Relaxed structures: Pnma Co2Si(100) on P-6m2 TaN(10-11)

2 cells of Co2Si(100) on 5 of TaN(10-11), with [010] along [10-1-2]; the film is strained by +4.9% and +4.9% in the plane and −2.9% along its normal. The learned potential PET-MAD placed the film on the substrate, for up to three pairs of terminations. DFT then relaxed up to 6 Å on each side of the interface, with the rest of the substrate held and the rest of the film rigid, and the same atoms of each slab alone.

The interface (40 Co, 35 N, 20 Si and 35 Ta atoms), relaxed in r2SCAN+rVV10:
130
Lattice="0 7.6785 0 -7.3263 3.8392 0 0 0 38.4" pbc="T T F"
N -2.931 2.987 7.314
N -0.001 2.987 7.314
N -4.396 6.826 7.314
N -1.466 6.826 7.314
N -5.862 10.665 7.314
Ta -1.46 1.493 7.56
Ta -5.856 5.332 7.56
Ta -2.926 5.332 7.56
Ta -7.321 9.171 7.56
Ta -4.391 9.171 7.56
N 0.001 0.914 9.139
N -4.395 4.753 9.139
N -1.465 4.753 9.139
N -5.861 8.592 9.139
N -2.93 8.592 9.139
Ta -5.86 3.109 9.438
Ta -2.929 3.108 9.438
Ta -7.325 6.948 9.438
Ta -4.394 6.948 9.438
Ta -1.464 6.948 9.438
N -4.396 2.589 11.059
N -1.465 2.589 11.059
N -5.861 6.428 11.059
N -2.93 6.428 11.059
N 0 6.428 11.059
Ta -7.325 4.801 11.345
Ta -4.395 4.801 11.345
Ta -1.464 4.801 11.345
Ta -5.86 8.641 11.345
Ta -2.93 8.641 11.345
N -5.861 4.285 12.929
N -2.93 4.285 12.929
N 0 4.285 12.929
N -4.396 8.125 12.929
N -1.465 8.125 12.929
Ta -4.396 2.646 13.247
Ta -1.465 2.646 13.247
Ta -5.861 6.485 13.247
Ta -2.93 6.485 13.247
Ta 0 6.485 13.247
N -2.929 2.128 14.839
N -0.005 2.128 14.829
N -4.396 5.967 14.831
N -1.469 5.965 14.842
N -5.861 9.807 14.83
Ta -5.865 4.327 15.145
Ta -2.929 4.325 15.156
Ta -0.003 4.33 15.152
Ta -4.389 8.167 15.151
Ta -1.47 8.163 15.153
N -4.394 3.812 16.73
N -0.018 7.649 16.722
N -5.857 7.655 16.722
N -1.473 3.823 16.758
N -2.923 7.645 16.756
Ta -0.024 2.18 17.048
Ta -4.395 6.009 17.046
Ta -5.851 9.844 17.038
Ta -2.91 2.171 17.081
Ta -1.477 6.004 17.08
N -5.906 5.482 18.504
N -7.28 9.328 18.532
N -1.47 1.719 18.616
N -2.998 5.503 18.619
N -4.33 9.334 18.604
Ta -0.002 0.005 18.948
Ta -5.842 7.675 18.937
Ta -4.428 3.844 18.954
Ta -1.457 3.892 19.101
Ta -2.952 7.666 19.067
Co -6.121 5.541 20.389
Co -6.626 9.641 20.356
Co -4.142 9.435 20.587
Co -3.614 5.699 20.655
Si -1.34 1.816 20.855
Si -1.419 5.791 21.16
Co -0.033 3.701 21.443
Si -4.953 7.49 21.439
Si -5.101 3.713 21.466
Co -0.154 7.685 21.653
Co -2.62 3.616 21.79
Co -2.628 7.754 21.884
Co -5.789 9.455 22.516
Co -5.712 5.661 22.602
Si -3.402 1.858 23.136
Co -0.987 1.855 23.136
Si -3.281 5.662 23.097
Co -0.87 5.662 23.243
Si -7.025 7.576 23.726
Co -4.601 3.748 23.776
Si -7.014 3.769 23.815
Co -4.598 7.58 23.791
Co -2.135 3.763 24.34
Co -2.115 7.59 24.357
Co -6.216 9.502 24.84
Co -6.28 5.697 24.853
Co -3.73 5.675 25.388
Co -3.731 9.517 25.404
Si -1.337 1.837 25.502
Si -1.337 5.676 25.502
Si -5.001 3.756 26.033
Si -5.001 7.596 26.033
Co -0.089 3.766 26.122
Co -0.089 7.605 26.122
Co -2.59 3.76 26.714
Co -2.59 7.599 26.714
Co -5.807 5.677 27.139
Co -5.807 9.516 27.139
Si -3.374 1.84 27.764
Co -0.97 1.839 27.781
Si -3.374 5.68 27.764
Co -0.97 5.678 27.781
Si -6.966 3.759 28.317
Si -6.966 7.598 28.317
Co -4.584 3.76 28.362
Co -4.584 7.599 28.362
Co -2.098 3.758 29.004
Co -2.098 7.597 29.004
Co -6.121 5.678 29.557
Co -6.121 9.517 29.557
Co -3.696 5.678 29.97
Co -3.696 9.517 29.97
Si -1.354 1.839 30.345
Si -1.354 5.678 30.345
Co -0.089 3.757 30.505
Co -0.089 7.596 30.505
Si -4.997 3.759 30.599
Si -4.997 7.599 30.599
Co -2.643 3.758 31.126
Co -2.643 7.597 31.126

The strained slab of Pnma Co2Si(100) alone (40 Co and 20 Si atoms), relaxed in r2SCAN+rVV10:
60
Lattice="0 7.6785 0 -7.3263 3.8392 0 0 0 24" pbc="T T F"
Co -6.373 5.712 6.638
Co -6.373 9.55 6.638
Si -1.393 1.871 7.164
Co -3.819 5.708 7.22
Si -1.393 5.71 7.164
Co -3.819 9.547 7.22
Si -5.017 3.788 7.468
Si -5.016 7.627 7.468
Co -0.054 3.791 7.802
Co -0.055 7.63 7.801
Co -2.449 3.789 8.216
Co -2.45 7.628 8.216
Co -5.808 5.703 8.766
Co -5.808 9.542 8.766
Si -3.345 1.867 9.412
Co -0.948 1.866 9.399
Si -3.345 5.707 9.412
Co -0.948 5.705 9.399
Si -7.044 3.789 9.991
Co -4.644 3.786 9.988
Si -7.044 7.628 9.991
Co -4.644 7.625 9.988
Co -2.144 3.785 10.604
Co -2.144 7.624 10.604
Co -6.278 5.712 11.072
Co -6.278 9.552 11.072
Co -3.764 5.709 11.641
Co -3.764 9.549 11.641
Si -1.354 1.867 11.734
Si -1.354 5.706 11.734
Si -5.019 3.787 12.266
Si -5.019 7.626 12.266
Co -0.107 3.796 12.355
Co -0.107 7.635 12.355
Co -2.607 3.791 12.947
Co -2.607 7.63 12.947
Co -5.825 5.707 13.372
Co -5.825 9.546 13.372
Si -3.391 1.871 13.997
Co -0.987 1.869 14.014
Si -3.391 5.71 13.997
Co -0.987 5.708 14.014
Si -6.984 3.789 14.549
Si -6.984 7.628 14.549
Co -4.602 3.79 14.595
Co -4.602 7.629 14.595
Co -2.116 3.788 15.237
Co -2.116 7.628 15.237
Co -6.138 5.708 15.79
Co -6.138 9.547 15.79
Co -3.713 5.708 16.203
Co -3.713 9.547 16.203
Si -1.372 1.869 16.578
Si -1.372 5.708 16.578
Co -0.107 3.787 16.738
Co -0.107 7.626 16.738
Si -5.015 3.789 16.832
Si -5.015 7.629 16.832
Co -2.661 3.788 17.359
Co -2.661 7.627 17.359

The interface (40 Co, 35 N, 20 Si and 35 Ta atoms), relaxed in r2SCAN+rVV10:
130
Lattice="0 7.6785 0 -7.3263 3.8392 0 0 0 38.4" pbc="T T F"
N -2.931 2.987 7.288
N -0.001 2.987 7.288
N -4.396 6.826 7.288
N -1.466 6.826 7.288
N -5.862 10.665 7.288
Ta -1.46 1.493 7.535
Ta -5.856 5.332 7.535
Ta -2.926 5.332 7.535
Ta -7.321 9.171 7.535
Ta -4.391 9.171 7.535
N 0.001 0.914 9.113
N -4.395 4.753 9.113
N -1.465 4.753 9.113
N -5.861 8.592 9.113
N -2.93 8.592 9.113
Ta -5.86 3.109 9.412
Ta -2.929 3.108 9.412
Ta -7.325 6.948 9.412
Ta -4.394 6.948 9.412
Ta -1.464 6.948 9.412
N -4.396 2.589 11.034
N -1.465 2.589 11.034
N -5.861 6.428 11.034
N -2.93 6.428 11.034
N 0 6.428 11.034
Ta -7.325 4.801 11.32
Ta -4.395 4.801 11.32
Ta -1.464 4.801 11.32
Ta -5.86 8.641 11.32
Ta -2.93 8.641 11.32
N -5.861 4.285 12.904
N -2.93 4.285 12.904
N 0 4.285 12.904
N -4.396 8.125 12.904
N -1.465 8.125 12.904
Ta -4.396 2.646 13.221
Ta -1.465 2.646 13.221
Ta -5.861 6.485 13.221
Ta -2.93 6.485 13.221
Ta 0 6.485 13.221
N -2.931 2.132 14.804
N -7.324 5.968 14.803
N -4.395 5.97 14.812
N -1.464 5.967 14.806
N -5.859 9.807 14.807
Ta -5.859 4.326 15.127
Ta -2.93 4.333 15.131
Ta -7.323 8.165 15.124
Ta -4.394 8.168 15.131
Ta -1.462 8.165 15.123
N -4.401 3.829 16.72
N -1.458 3.82 16.692
N -5.86 7.657 16.715
N -2.921 7.665 16.716
N -7.32 11.486 16.7
Ta -2.923 2.177 17.029
Ta -7.319 6.004 17.032
Ta -1.448 6.013 17.041
Ta -5.864 9.844 17.045
Ta -4.399 6.022 17.052
N -1.452 1.681 18.483
N -5.865 5.545 18.528
N -7.317 9.35 18.51
N -2.935 5.539 18.577
N -4.384 9.366 18.561
Ta -4.415 3.849 18.993
Ta -7.29 3.851 19.017
Ta -1.462 3.852 18.97
Ta -5.916 7.681 19.026
Ta -2.857 7.74 18.957
Co -3.045 5.567 20.492
Co -4.282 9.207 20.475
Co -0.459 3.42 21.009
Co -1.016 7.161 21.047
Si -3.023 3.417 21.435
Co -5.436 3.506 21.399
Co -5.462 7.2 21.546
Si -3.206 7.477 21.63
Si -6.772 5.272 21.814
Si -6.521 9.223 21.81
Co -1.776 1.58 22.105
Co -1.492 5.186 22.224
Co -4.088 5.374 22.682
Co -4.273 9.241 22.796
Co 0 7.243 23.145
Co -7.28 7.207 23.256
Co -2.608 3.395 23.756
Si -4.984 3.476 23.828
Co -2.52 7.248 23.778
Si -4.923 7.248 23.867
Si -1.294 1.507 24.31
Co -6.213 5.322 24.44
Si -1.336 5.317 24.412
Co -6.246 9.179 24.43
Co -3.726 5.333 25.061
Co -3.714 9.164 25.09
Co -0.529 7.267 25.445
Co -0.58 3.411 25.485
Co -5.339 3.422 26.082
Co -5.339 7.261 26.082
Si -2.925 3.412 26.168
Si -2.925 7.251 26.168
Si -6.603 5.338 26.666
Si -6.603 9.178 26.666
Co -1.683 1.494 26.771
Co -1.683 5.333 26.771
Co -4.153 5.335 27.42
Co -4.153 9.174 27.42
Co -0.072 3.417 27.775
Co -0.072 7.256 27.775
Si -4.94 3.416 28.443
Co -2.545 3.413 28.426
Si -4.94 7.255 28.443
Co -2.545 7.252 28.426
Si -1.3 1.495 28.982
Co -6.2 5.337 28.981
Si -1.3 5.335 28.982
Co -6.2 9.176 28.981
Co -3.807 5.332 29.822
Co -3.807 9.171 29.822
Co -0.427 3.414 30.158
Co -0.427 7.253 30.158
Co -5.37 3.416 30.597
Co -5.37 7.255 30.597
Si -2.91 3.412 30.763
Si -2.91 7.251 30.763
Si -6.685 5.336 31.143
Si -6.685 9.175 31.143
Co -1.662 1.492 31.159
Co -1.662 5.331 31.159

The strained slab of Pnma Co2Si(100) alone (40 Co and 20 Si atoms), relaxed in r2SCAN+rVV10:
60
Lattice="0 7.6785 0 -7.3263 3.8392 0 0 0 24" pbc="T T F"
Co -3.913 5.35 6.749
Co -3.915 9.189 6.749
Co -0.426 3.428 6.996
Co -0.425 7.268 6.996
Si -2.771 3.429 7.449
Si -2.771 7.268 7.449
Co -5.24 3.427 7.732
Co -5.24 7.266 7.732
Si -6.566 5.348 7.764
Si -6.566 9.188 7.762
Co -1.649 1.507 8.18
Co -1.648 5.346 8.18
Co -4.161 5.347 8.909
Co -4.16 9.186 8.91
Co -0.01 3.43 9.188
Co -0.01 7.269 9.188
Co -2.552 3.428 9.806
Co -2.552 7.267 9.806
Si -4.956 3.428 9.97
Si -4.956 7.267 9.97
Si -1.312 1.51 10.399
Si -1.312 5.349 10.399
Co -6.241 5.349 10.495
Co -6.24 9.188 10.495
Co -3.677 5.347 11.177
Co -3.677 9.186 11.177
Co -0.538 3.43 11.51
Co -0.538 7.27 11.51
Co -5.322 3.436 12.159
Si -2.908 3.426 12.244
Co -5.322 7.275 12.159
Si -2.908 7.265 12.244
Si -6.586 5.352 12.743
Si -6.586 9.191 12.743
Co -1.666 1.508 12.848
Co -1.666 5.347 12.848
Co -4.136 5.349 13.497
Co -4.136 9.188 13.497
Co -0.055 3.431 13.852
Co -0.055 7.27 13.852
Si -4.923 3.43 14.52
Co -2.528 3.427 14.502
Si -4.923 7.269 14.52
Co -2.528 7.266 14.502
Si -1.283 1.509 15.059
Si -1.283 5.349 15.059
Co -6.183 5.351 15.057
Co -6.183 9.19 15.057
Co -3.79 5.346 15.898
Co -3.79 9.185 15.898
Co -0.41 3.428 16.234
Co -0.41 7.268 16.234
Co -5.353 3.43 16.673
Co -5.353 7.269 16.673
Si -2.893 3.426 16.84
Si -2.893 7.265 16.84
Co -1.645 1.506 17.235
Si -6.668 5.35 17.22
Co -1.645 5.345 17.235
Si -6.668 9.189 17.22

The interface (40 Co, 35 N, 20 Si and 35 Ta atoms), relaxed in r2SCAN+rVV10:
130
Lattice="0 7.6785 0 -7.3263 3.8392 0 0 0 38.4" pbc="T T F"
N -2.931 2.987 7.219
N -0.001 2.987 7.219
N -4.396 6.826 7.219
N -1.466 6.826 7.219
N -5.862 10.665 7.219
Ta -1.46 1.493 7.465
Ta -5.856 5.332 7.465
Ta -2.926 5.332 7.465
Ta -7.321 9.171 7.465
Ta -4.391 9.171 7.465
N 0.001 0.914 9.044
N -4.395 4.753 9.044
N -1.465 4.753 9.044
N -5.861 8.592 9.044
N -2.93 8.592 9.044
Ta -5.86 3.109 9.343
Ta -2.929 3.108 9.343
Ta -7.325 6.948 9.343
Ta -4.394 6.948 9.343
Ta -1.464 6.948 9.343
N -4.396 2.589 10.964
N -1.465 2.589 10.964
N -5.861 6.428 10.964
N -2.93 6.428 10.964
N 0 6.428 10.964
Ta -7.325 4.801 11.251
Ta -4.395 4.801 11.251
Ta -1.464 4.801 11.251
Ta -5.86 8.641 11.251
Ta -2.93 8.641 11.251
N -5.861 4.285 12.835
N -2.93 4.285 12.835
N 0 4.285 12.835
N -4.396 8.125 12.835
N -1.465 8.125 12.835
Ta -4.396 2.646 13.152
Ta -1.465 2.646 13.152
Ta -5.861 6.485 13.152
Ta -2.93 6.485 13.152
Ta 0 6.485 13.152
N -2.932 2.127 14.743
N -0.006 2.128 14.737
N -4.4 5.968 14.736
N -1.471 5.968 14.746
N -5.864 9.805 14.737
Ta -5.869 4.324 15.049
Ta -2.933 4.326 15.059
Ta -0.006 4.326 15.057
Ta -4.396 8.166 15.057
Ta -1.469 8.165 15.059
N -4.404 3.81 16.622
N -1.473 3.822 16.649
N -0.009 7.648 16.627
N -5.875 7.654 16.637
N -2.93 7.657 16.665
Ta -2.923 2.158 16.974
Ta -0.014 2.166 16.972
Ta -4.422 6.015 16.951
Ta -1.467 6.021 16.979
Ta -5.865 9.841 16.962
N -5.896 5.52 18.422
N -7.315 9.374 18.428
N -1.462 1.68 18.549
N -3.005 5.523 18.495
N -4.373 9.322 18.507
Ta -4.362 3.841 18.828
Ta -7.267 3.826 18.94
Ta -1.463 3.893 18.922
Ta -5.904 7.663 18.898
Ta -2.979 7.674 18.954
Co -3.811 5.752 20.489
Co -4.044 9.561 20.48
Si -1.552 1.859 20.64
Si -1.474 5.787 20.884
Si -5.229 3.802 21.222
Co -0.177 3.782 21.162
Si -4.988 7.608 21.28
Co -0.333 7.68 21.282
Co -2.672 3.763 21.625
Co -2.697 7.732 21.756
Co -5.928 5.73 22.137
Co -6.008 9.539 22.128
Si -3.47 5.714 22.845
Si -3.511 1.927 22.877
Co -1.101 1.89 22.871
Co -1.043 5.675 22.989
Si -7.151 3.802 23.494
Co -4.736 3.82 23.477
Si -7.16 7.611 23.456
Co -4.726 7.644 23.505
Co -2.263 3.792 24.115
Co -2.22 7.634 24.144
Co -6.375 5.724 24.497
Co -6.341 9.547 24.5
Co -3.855 5.724 25.116
Co -3.862 9.565 25.128
Si -1.465 1.889 25.246
Si -1.492 5.717 25.287
Si -5.112 3.799 25.742
Si -5.112 7.638 25.742
Co -0.201 3.808 25.832
Co -0.201 7.648 25.832
Co -2.731 3.804 26.465
Co -2.731 7.643 26.465
Co -5.876 5.719 26.805
Co -5.876 9.558 26.805
Co -1.119 1.88 27.469
Co -1.119 5.719 27.469
Si -3.525 1.884 27.557
Si -3.525 5.723 27.557
Si -7.147 3.801 28.009
Si -7.147 7.64 28.009
Co -4.747 3.803 28.187
Co -4.747 7.642 28.187
Co -2.185 3.799 28.783
Co -2.185 7.639 28.783
Co -6.375 5.723 29.071
Co -6.375 9.562 29.071
Co -3.825 5.725 29.804
Co -3.825 9.564 29.804
Si -1.423 1.885 30.204
Si -1.423 5.724 30.204
Co -0.104 3.804 30.274
Co -0.104 7.643 30.274
Si -4.969 3.806 30.52
Si -4.969 7.645 30.52
Co -2.614 3.807 30.953
Co -2.614 7.646 30.953
Co -6.108 5.726 31.212
Co -6.108 9.566 31.212

The strained slab of Pnma Co2Si(100) alone (40 Co and 20 Si atoms), relaxed in r2SCAN+rVV10:
60
Lattice="0 7.6785 0 -7.3263 3.8392 0 0 0 24" pbc="T T F"
Co -3.945 5.721 6.73
Co -3.945 9.56 6.73
Si -1.666 1.882 6.786
Si -1.665 5.721 6.786
Si -5.159 3.802 7.14
Si -5.16 7.642 7.14
Co -0.314 3.8 7.325
Co -0.314 7.64 7.325
Co -2.691 3.802 7.8
Co -2.691 7.641 7.8
Co -6.076 5.723 8.109
Co -6.076 9.562 8.109
Si -3.584 1.881 8.916
Co -1.142 1.88 8.947
Si -3.584 5.721 8.916
Co -1.142 5.72 8.947
Si -7.202 3.802 9.467
Co -4.812 3.801 9.498
Si -7.202 7.642 9.467
Co -4.812 7.64 9.498
Co -2.306 3.802 10.154
Co -2.306 7.642 10.154
Co -6.402 5.724 10.5
Co -6.402 9.563 10.5
Co -3.914 5.721 11.151
Co -3.914 9.56 11.151
Si -1.521 1.884 11.279
Si -1.521 5.724 11.279
Si -5.168 3.799 11.756
Co -0.257 3.808 11.845
Si -5.168 7.638 11.756
Co -0.257 7.647 11.845
Co -2.787 3.803 12.478
Co -2.787 7.643 12.478
Co -5.932 5.719 12.819
Co -5.932 9.558 12.819
Co -1.175 1.88 13.483
Co -1.175 5.719 13.483
Si -3.581 1.884 13.57
Si -3.581 5.723 13.57
Si -7.203 3.8 14.022
Si -7.203 7.639 14.022
Co -4.803 3.803 14.2
Co -4.803 7.642 14.2
Co -2.241 3.799 14.797
Co -2.241 7.638 14.797
Co -6.431 5.722 15.085
Co -6.431 9.561 15.085
Co -3.881 5.725 15.818
Co -3.881 9.564 15.818
Si -1.479 1.885 16.217
Si -1.479 5.724 16.217
Co -0.16 3.803 16.287
Co -0.16 7.642 16.287
Si -5.025 3.806 16.534
Si -5.025 7.645 16.534
Co -2.67 3.807 16.966
Co -2.67 7.646 16.966
Co -6.164 5.726 17.226
Co -6.164 9.565 17.226
